Relaxed surfaces of Ti2Ni3Zn (P63/mmc)

Miller indices refer to the conventional cell with roughly a = 4.9 Å, c = 7.7 Å. A slab's termination, or an adsorbate's site, needn't be the most stable one. Unless it was free, the lattice is the bulk crystal's, which may come from another functional.

A (0001) slab with O added as an adsorbate (48 Ni, 1 O, 32 Ti and 16 Zn atoms, net moment 27.1 μB), relaxed in r2SCAN with the first 50 atoms held:
97
Lattice="4.835 8.3745 0 -4.835 8.3745 0 0 0 29.8589" pbc="T T F"
Zn 0 0.002 6.022
Zn 0 8.376 6.022
Ti 0 2.819 6.99
Ti -2.418 6.942 6.955
Ti 2.418 6.942 6.955
Ti 0 11.193 6.99
Ni 0 6.92 7.923
Ni -3.587 9.106 7.933
Ni -1.248 9.106 7.933
Ni 1.248 9.106 7.933
Ni 3.587 9.106 7.933
Ni 0 15.294 7.923
Ni -1.191 4.883 7.994
Ni 1.191 4.883 7.994
Ni -2.418 11.156 7.999
Ni 2.418 11.156 7.999
Ni -1.191 13.258 7.994
Ni 1.191 13.258 7.994
Ti 0 2.783 9.581
Ti -2.418 6.986 9.557
Ti 2.418 6.986 9.557
Ti 0 11.157 9.581
Zn 0 8.372 9.838
Zn 0 16.746 9.838
Zn -2.418 4.189 9.902
Zn 2.418 4.189 9.902
Ti 0 5.59 10.263
Ti -2.418 9.766 10.258
Ti 2.418 9.766 10.258
Ti 0 13.964 10.263
Ni 0 1.426 11.784
Ni -1.175 3.469 11.813
Ni 1.175 3.469 11.813
Ni -2.418 5.625 11.807
Ni 2.418 5.625 11.807
Ni -3.597 7.66 11.778
Ni -1.238 7.66 11.778
Ni 1.238 7.66 11.778
Ni 3.597 7.66 11.778
Ni 0 9.8 11.784
Ni -1.175 11.843 11.813
Ni 1.175 11.843 11.813
Ti 0 5.577 13.146
Ti -2.418 9.776 13.134
Ti 2.418 9.776 13.134
Ti 0 13.952 13.146
Zn -2.418 4.194 13.692
Zn 2.418 4.194 13.692
Zn 0 8.367 13.667
Zn 0 16.742 13.667
Ti 2.44 7 14.089
Ti -0.003 2.753 14.157
Ti -2.443 6.997 14.166
Ti 0 11.16 14.211
Ni -1.262 9.103 15.51
Ni 1.243 9.099 15.538
Ni -1.162 4.908 15.604
Ni 1.167 4.905 15.605
Ni -0.001 6.921 15.554
Ni -3.606 9.102 15.555
Ni 3.594 9.081 15.565
Ni -2.424 11.14 15.578
Ni 2.427 11.13 15.57
Ni -1.165 13.267 15.573
Ni 1.184 13.278 15.58
Ni 0.005 15.311 15.559
Ti 2.35 6.904 16.863
Ti 0.019 2.905 17.003
Ti -2.337 6.91 17.013
Ti 0.016 11.182 17.124
Zn -0.072 8.405 17.398
Zn -2.412 4.194 17.499
Zn -4.818 8.355 17.467
Zn -2.392 12.582 17.511
Ti 2.467 9.791 17.749
Ti -2.443 9.772 17.783
Ti 0.018 13.965 17.827
Ti 0.011 5.563 18.38
Ni 1.377 7.783 19.045
Ni -1.164 3.364 19.325
Ni 1.187 3.379 19.332
Ni -3.509 7.667 19.35
Ni 0.007 1.357 19.386
Ni -2.382 5.616 19.405
Ni 2.419 5.651 19.427
Ni -1.093 7.615 19.41
Ni 3.704 7.63 19.398
Ni 0.035 9.781 19.366
Ni -1.158 11.832 19.442
Ni 1.213 11.811 19.437
Ti -2.382 9.698 20.369
Ti 0.017 13.965 20.42
Ti 2.365 9.582 20.579
Ti 1.055 6.995 21.082
Zn -2.278 4.155 21.294
Zn 2.284 4.201 21.289
O 1.777 8.424 21.905

A (0001) slab with O added as an adsorbate (48 Ni, 1 O, 32 Ti and 16 Zn atoms, net moment 30.5 μB), relaxed in r2SCAN with the first 50 atoms held:
97
Lattice="4.835 8.3745 0 -4.835 8.3745 0 0 0 29.8589" pbc="T T F"
Zn 0 0.002 6.022
Zn 0 8.376 6.022
Ti 0 2.819 6.99
Ti -2.418 6.942 6.955
Ti 2.418 6.942 6.955
Ti 0 11.193 6.99
Ni 0 6.92 7.923
Ni -3.587 9.106 7.933
Ni -1.248 9.106 7.933
Ni 1.248 9.106 7.933
Ni 3.587 9.106 7.933
Ni 0 15.294 7.923
Ni -1.191 4.883 7.994
Ni 1.191 4.883 7.994
Ni -2.418 11.156 7.999
Ni 2.418 11.156 7.999
Ni -1.191 13.258 7.994
Ni 1.191 13.258 7.994
Ti 0 2.783 9.581
Ti -2.418 6.986 9.557
Ti 2.418 6.986 9.557
Ti 0 11.157 9.581
Zn 0 8.372 9.838
Zn 0 16.746 9.838
Zn -2.418 4.189 9.902
Zn 2.418 4.189 9.902
Ti 0 5.59 10.263
Ti -2.418 9.766 10.258
Ti 2.418 9.766 10.258
Ti 0 13.964 10.263
Ni 0 1.426 11.784
Ni -1.175 3.469 11.813
Ni 1.175 3.469 11.813
Ni -2.418 5.625 11.807
Ni 2.418 5.625 11.807
Ni -3.597 7.66 11.778
Ni -1.238 7.66 11.778
Ni 1.238 7.66 11.778
Ni 3.597 7.66 11.778
Ni 0 9.8 11.784
Ni -1.175 11.843 11.813
Ni 1.175 11.843 11.813
Ti 0 5.577 13.146
Ti -2.418 9.776 13.134
Ti 2.418 9.776 13.134
Ti 0 13.952 13.146
Zn -2.418 4.194 13.692
Zn 2.418 4.194 13.692
Zn 0 8.367 13.667
Zn 0 16.742 13.667
Ti 0 2.787 14.215
Ti -2.417 6.983 14.217
Ti 2.418 6.984 14.201
Ti 0.001 11.161 14.236
Ni -3.59 9.092 15.543
Ni -1.24 9.09 15.548
Ni 3.592 9.096 15.545
Ni -1.175 4.902 15.585
Ni 1.18 4.902 15.581
Ni 0.005 6.937 15.561
Ni 1.241 9.096 15.55
Ni -2.412 11.126 15.559
Ni 2.415 11.137 15.578
Ni -1.168 13.277 15.566
Ni 1.183 13.278 15.581
Ni 0.003 15.313 15.551
Ti -0.002 2.794 17.085
Ti -2.4 6.966 17.103
Ti 2.421 6.978 17.066
Ti -0.002 11.18 17.149
Zn -2.417 4.199 17.52
Zn -4.831 8.373 17.452
Zn -0.003 8.376 17.464
Zn -2.384 12.544 17.486
Ti 0.029 5.557 17.802
Ti -2.416 9.774 17.78
Ti 2.415 9.786 17.784
Ti 0.014 13.952 17.803
Ni -0.001 1.417 19.349
Ni 1.147 3.486 19.35
Ni 2.392 5.645 19.348
Ni 3.593 7.681 19.349
Ni -1.189 3.465 19.423
Ni -3.618 7.68 19.365
Ni -1.24 7.681 19.374
Ni 1.206 7.677 19.366
Ni -0.024 9.79 19.371
Ni 1.151 11.842 19.428
Ni -2.42 5.645 19.452
Ni -1.23 11.866 19.508
Ti 2.403 9.74 20.367
Ti -2.423 9.768 20.364
Ti -0.018 13.987 20.392
Ti 0.054 5.616 20.639
Zn 2.39 12.553 21.342
Zn 2.287 4.26 21.41
O 0.752 5.254 22.17

A (0001) slab (48 Ni, 32 Ti and 16 Zn atoms, net moment 32.3 μB), relaxed in r2SCAN with the first 50 atoms held:
96
Lattice="4.835 8.3745 0 -4.835 8.3745 0 0 0 29.8589" pbc="T T F"
Zn 0 0.002 6.022
Zn 0 8.376 6.022
Ti 0 2.819 6.99
Ti -2.418 6.942 6.955
Ti 2.418 6.942 6.955
Ti 0 11.193 6.99
Ni 0 6.92 7.923
Ni -3.587 9.106 7.933
Ni -1.248 9.106 7.933
Ni 1.248 9.106 7.933
Ni 3.587 9.106 7.933
Ni 0 15.294 7.923
Ni -1.191 4.883 7.994
Ni 1.191 4.883 7.994
Ni -2.418 11.156 7.999
Ni 2.418 11.156 7.999
Ni -1.191 13.258 7.994
Ni 1.191 13.258 7.994
Ti 0 2.783 9.581
Ti -2.418 6.986 9.557
Ti 2.418 6.986 9.557
Ti 0 11.157 9.581
Zn 0 8.372 9.838
Zn 0 16.746 9.838
Zn -2.418 4.189 9.902
Zn 2.418 4.189 9.902
Ti 0 5.59 10.263
Ti -2.418 9.766 10.258
Ti 2.418 9.766 10.258
Ti 0 13.964 10.263
Ni 0 1.426 11.784
Ni -1.175 3.469 11.813
Ni 1.175 3.469 11.813
Ni -2.418 5.625 11.807
Ni 2.418 5.625 11.807
Ni -3.597 7.66 11.778
Ni -1.238 7.66 11.778
Ni 1.238 7.66 11.778
Ni 3.597 7.66 11.778
Ni 0 9.8 11.784
Ni -1.175 11.843 11.813
Ni 1.175 11.843 11.813
Ti 0 5.577 13.146
Ti -2.418 9.776 13.134
Ti 2.418 9.776 13.134
Ti 0 13.952 13.146
Zn -2.418 4.194 13.692
Zn 2.418 4.194 13.692
Zn 0 8.367 13.667
Zn 0 16.742 13.667
Ti 0 2.786 14.222
Ti -2.417 6.984 14.211
Ti 2.418 6.984 14.211
Ti 0 11.161 14.222
Ni -3.592 9.092 15.546
Ni -1.242 9.093 15.546
Ni 1.243 9.093 15.546
Ni 3.593 9.092 15.546
Ni -1.179 4.901 15.581
Ni 1.179 4.901 15.581
Ni 0 6.937 15.552
Ni -2.417 11.135 15.574
Ni 2.418 11.136 15.574
Ni -1.179 13.275 15.581
Ni 1.179 13.275 15.581
Ni 0 15.311 15.552
Ti 0.001 2.796 17.1
Ti -2.417 6.971 17.095
Ti 2.418 6.971 17.095
Ti 0.001 11.17 17.1
Zn -2.417 4.189 17.52
Zn 2.418 4.189 17.52
Zn -4.834 8.373 17.457
Zn 0.001 8.373 17.457
Ti 0.001 5.574 17.802
Ti -2.417 9.779 17.778
Ti 2.418 9.778 17.778
Ti 0.001 13.949 17.802
Ni 0 1.405 19.361
Ni -1.169 3.455 19.425
Ni 1.17 3.454 19.424
Ni -2.418 5.642 19.433
Ni 2.418 5.642 19.433
Ni -3.609 7.678 19.366
Ni -1.225 7.677 19.365
Ni 1.226 7.677 19.365
Ni 3.609 7.678 19.365
Ni 0.001 9.779 19.361
Ni -1.169 11.828 19.424
Ni 1.169 11.828 19.424
Ti -0.001 5.615 20.402
Ti -2.416 9.742 20.369
Ti 2.418 9.742 20.368
Ti 0 13.993 20.402
Zn -2.417 12.559 21.335
Zn 2.417 12.56 21.335
